Relaxed surfaces of Cs2Rb3KTa2O8 (P1)

Miller indices refer to the conventional cell with roughly a = 6.6 Å, b = 6.6 Å, c = 8.5 Å, alpha = 89.7°, beta = 86.7°, gamma = 89.9°. A slab's termination, or an adsorbate's site, needn't be the most stable one. Unless it was free, the lattice is the bulk crystal's, which may come from another functional.

A (10-1) slab (6 Cs, 3 K, 24 O, 9 Rb and 6 Ta atoms), relaxed in r2SCAN with the first 22 atoms held:
48
Lattice="6.5046 0 0 -0.1497 11.1448 0 0 0 32.2701" pbc="T T F"
Rb 3.126 10.039 12.654
O 3.185 4.879 12.761
Cs 6.246 8.242 13.198
Rb 3.306 2.361 14.065
K 0.109 0.62 14.745
O 6.407 5.86 14.728
Rb 2.707 6.447 15.115
O 1.632 9.289 15.065
O 4.468 10.163 15.365
O 5.722 3.027 15.63
Ta 6.073 4.773 16.181
Ta 2.821 10.1 16.229
O 2.307 0.665 16.561
O 4.611 5.416 17.123
O 1.041 4.899 17.313
Cs 6.07 8.326 17.332
Rb 3.035 3.086 17.662
O 2.945 9.07 17.769
Cs 6.156 1.288 18.206
Rb 3.066 6.552 19.072
O 6.167 10.051 19.736
K 6.373 4.811 19.753
Cs 6.258 4.348 8.622
O 0.145 1.852 9.754
O 2.15 5.143 9.942
K 0.435 7.795 9.907
Rb 2.976 2.38 10.408
O 4.98 6.108 10.647
O 6.184 10.062 10.782
Ta 6.431 0.71 11.206
Ta 3.211 5.952 11.245
O 2.424 7.569 11.68
O 4.91 1.211 12.15
O 1.377 1.015 12.342
Cs 6.448 4.15 12.461
Rb 2.601 10.61 19.99
O 1.554 2.259 20.093
O 4.454 2.956 20.239
O 5.457 7.263 20.64
Ta 2.835 3.071 21.156
Ta 6.025 8.938 21.207
O 2.31 4.839 21.338
O 1.203 8.955 22.023
Cs 6.043 1.435 22.193
O 4.731 9.648 22.348
Rb 3.176 7.071 22.541
O 2.977 2.071 22.719
Rb 2.623 10.684 23.62

A (100) slab (4 Cs, 2 K, 16 O, 6 Rb and 4 Ta atoms), relaxed in r2SCAN with the first 13 atoms held:
32
Lattice="6.5046 0 0 0.0903 8.5693 0 0 0 28.7806" pbc="T T F"
O 4.708 3.071 12.145
K 0.199 4.734 12.578
Cs 6.31 0.432 12.668
Ta 3.061 2.515 12.809
Rb 3.396 6.544 13.043
O 3.185 0.78 13.457
O 2.397 3.709 14.078
O 5.812 6.17 14.703
O 6.407 0.426 15.626
Cs 6.246 3.253 15.776
Ta 6.164 7.265 16.171
Rb 2.707 0.676 16.283
Rb 3.126 5.03 16.386
O 6.169 5.233 8.722
O 0.355 8.29 8.895
Cs 6.297 2.485 9.309
Rb 3.376 4.74 9.81
Ta 6.481 6.711 9.77
Rb 2.875 0.088 9.971
O 4.963 6.91 10.842
O 1.445 6.414 10.899
O 1.909 2.531 11.345
O 1.117 6.703 17.191
O 4.711 7.254 17.33
O 1.644 2.921 17.863
O 4.584 3.369 18.343
K 0.074 4.924 19.023
Cs 6.135 0.985 19.168
Ta 2.952 2.997 19.186
Rb 2.996 7.108 19.521
O 3.051 1.307 19.94
O 2.419 4.428 20.225

A (01-1) slab (12 Cs, 6 K, 48 O, 18 Rb and 12 Ta atoms), relaxed in r2SCAN with the first 36 atoms held:
96
Lattice="10.8132 0 0 0.4592 13.061 0 0 0 31.8026" pbc="T T F"
Cs 4.885 3.719 13.331
Cs 5.114 10.25 13.331
Rb 10.861 6.511 14.017
Rb 11.091 13.041 14.017
Cs 6.852 0.419 14.869
O 9.518 2.3 14.941
Cs 7.082 6.95 14.869
O 9.747 8.83 14.941
Rb 1.413 3.229 14.97
O 2.904 5.547 15.028
Rb 1.643 9.759 14.97
O 3.134 12.078 15.028
O 3.923 1.719 15.128
O 4.152 8.249 15.128
O 7.027 4.005 15.166
O 7.257 10.536 15.166
Ta 8.602 3.52 15.996
Ta 8.832 10.051 15.996
Ta 3.215 0.374 16.186
Ta 3.445 6.905 16.186
O 9.684 5.012 16.276
O 9.914 11.543 16.276
O 1.77 1.107 17.101
O 2 7.638 17.101
Rb 5.118 3.502 17.28
Rb 5.348 10.032 17.28
O 4.744 6.343 17.387
O 4.974 12.874 17.387
O 8.147 2.641 17.573
O 8.377 9.172 17.573
K 10.049 0.718 17.698
K 10.279 7.248 17.698
Cs 0.918 4.098 18.472
Cs 1.147 10.628 18.472
Rb 6.665 0.359 19.158
Rb 6.894 6.889 19.158
Cs 8.653 9.952 8.471
O 7.482 0.052 9.251
Rb 5.994 2.504 9.328
O 7.593 7.372 9.483
Rb 4.156 13.019 9.47
Rb 3.976 5.649 9.708
O 3.114 2.633 9.804
Cs 10.759 6.342 9.84
O 2.675 8.164 9.79
Rb 5.299 9.148 9.814
O 11.053 10.076 9.84
Cs 10.511 0.184 9.851
O 10.921 3.324 9.942
O 6.707 4.645 10.627
Ta 1.823 9.565 10.669
O 3.011 11.008 10.796
Ta 1.678 3.169 10.888
O 7.157 10.798 10.94
Ta 7.217 6.391 11.012
Ta 7.532 12.616 10.984
O 5.578 0.542 11.505
O 2.074 4.856 11.566
O 5.745 7.204 11.808
O 9.008 12.99 12.045
O 8.715 6.382 12.114
O 1.353 1.919 12.231
Rb 8.919 3.131 12.203
O 1.379 8.907 12.339
Rb 9.262 9.437 12.286
K 3.273 0.313 12.786
K 3.261 6.991 12.756
O 9.643 5.989 19.754
O 5.528 2.702 19.925
O 5.713 9.15 20.048
O 9.845 12.495 20.038
Cs 2.849 0.811 20.147
O 10.731 2.061 20.133
Rb 8.244 3.642 20.069
Cs 3.045 7.306 20.13
O 3.275 10.941 20.13
O 3.08 4.392 20.437
Rb 8.46 10.098 20.46
O 0.325 8.356 20.857
Ta 4.835 10.473 21.02
Ta 4.718 3.855 21.136
Ta 9.954 0.771 21.222
O 5.961 11.943 21.198
Ta 10.023 6.92 21.322
O 5.878 5.288 21.445
O 8.409 7.582 21.922
O 8.531 1.619 22.099
O 0.472 0.159 22.327
Rb 1.546 10.495 22.47
Rb 1.42 3.4 22.558
O 10.652 5.682 22.551
K 5.966 7.649 22.596
O 4.325 9.703 22.609
K 6.083 0.871 22.706
O 4.386 2.895 22.67
Cs 8.12 4.506 23.47

A (101) slab (4 Cs, 2 K, 16 O, 6 Rb and 4 Ta atoms), relaxed in r2SCAN with the first 11 atoms held:
32
Lattice="6.5046 0 0 0.3304 10.3896 0 0 0 27.0564" pbc="T T F"
O 0.232 4.807 11.672
O 4.941 2.38 11.881
K 0.529 10.074 11.997
Rb 3.038 4.59 12.341
O 2.727 8.335 12.524
Rb 3.396 0.803 13.495
Cs 6.576 6.916 13.562
O 6.143 9.861 14.554
Cs 6.4 2.953 14.743
O 1.962 5.394 15.068
Rb 3.456 7.917 15.15
Cs 6.211 0.068 8.353
O 6.451 2.792 9.304
Cs 6.496 6.488 9.413
O 2.02 9.204 9.754
Rb 3.21 1.522 9.873
O 3.553 6.575 10.208
O 4.924 9.266 10.529
Ta 3.324 8.315 10.757
Ta 6.5 3.044 11.139
O 1.428 2.076 11.825
O 3.411 2.803 15.56
O 4.864 5.483 15.702
Ta 3.279 4.579 16.077
Ta 6.453 9.755 16.4
O 1.221 8.435 16.802
O 0.232 0.994 16.977
K 0.365 5.976 17.193
O 4.839 9.31 17.235
Rb 2.875 1.243 17.703
O 2.783 4.853 17.842
Rb 3.232 7.583 18.526
